Relaxed crystal structures

ZnZrNb2O8 (P2), relaxed in r2SCAN:
{"group": "P2", "cell": {"a": 4.822, "b": 5.733, "c": 5.06, "beta": 91.12}, "sites": [["Zn", "1a", 0, 0, 0], ["Zr", "1b", 0, 0.3766, 0.5], ["Nb", "1c", 0.5, 0.5244, 0], ["Nb", "1d", 0.5, 0.8899, 0.5], ["O", "2e", 0.233, 0.0843, 0.3406], ["O", "2e", 0.2424, 0.3191, 0.838], ["O", "2e", 0.2771, 0.5901, 0.3168], ["O", "2e", 0.285, 0.8039, 0.8114]]}

ZnZrNb2O8 (C2/c), relaxed in r2SCAN:
{"group": "C2/c", "cell": {"a": 9.666, "b": 11.034, "c": 5.055, "beta": 92.68}, "sites": [["Zn", "4e", 0, 0.3301, 0.25], ["Zr", "4e", 0, 0.8728, 0.25], ["Nb", "8f", 0.2687, 0.0982, 0.2227], ["O", "8f", 0.1159, 0.2946, 0.596], ["O", "8f", 0.1228, 0.8061, 0.5675], ["O", "8f", 0.1392, 0.4467, 0.0936], ["O", "8f", 0.1317, 0.9581, -0.0082]]}

ZnSnNb2O8 (C2/c), relaxed in r2SCAN:
{"group": "C2/c", "cell": {"a": 9.476, "b": 11.463, "c": 5.057, "beta": 90.31}, "sites": [["Zn", "4e", 0, 0.3413, 0.25], ["Sn", "4e", 0, 0.8334, 0.25], ["Nb", "8f", 0.2552, 0.0895, 0.2477], ["O", "8f", 0.1167, 0.3063, 0.5912], ["O", "8f", 0.1189, 0.8122, 0.586], ["O", "8f", 0.1417, 0.4475, 0.0686], ["O", "8f", 0.1375, 0.9443, 0.0722]]}

ZnSnNb2O8 (P2), relaxed in r2SCAN:
{"group": "P2", "cell": {"a": 4.743, "b": 5.731, "c": 5.058, "beta": 90.38}, "sites": [["Zn", "1a", 0, 0, 0], ["Sn", "1b", 0, 0.3522, 0.5], ["Nb", "1c", 0.5, 0.5175, 0], ["Nb", "1d", 0.5, 0.8743, 0.5], ["O", "2e", 0.2339, 0.0765, 0.3401], ["O", "2e", 0.2387, 0.3141, 0.8355], ["O", "2e", 0.2705, 0.5796, 0.3231], ["O", "2e", 0.2886, 0.7969, 0.8171]]}

CaThNb2O8 (C2), relaxed in r2SCAN:
{"group": "C2", "cell": {"a": 7.217, "b": 11.206, "c": 5.159, "beta": 131.41}, "sites": [["Ca", "2a", 0, 0, 0], ["Th", "2b", 0, 0.7419, 0.5], ["Nb", "2a", 0, 0.4783, 0], ["Nb", "2b", 0, 0.2657, 0.5], ["O", "4c", 0.153, 0.5803, 0.909], ["O", "4c", 0.1587, 0.1637, 0.4176], ["O", "4c", 0.2377, 0.4012, 0.4382], ["O", "4c", 0.2442, 0.3365, 0.9464]]}
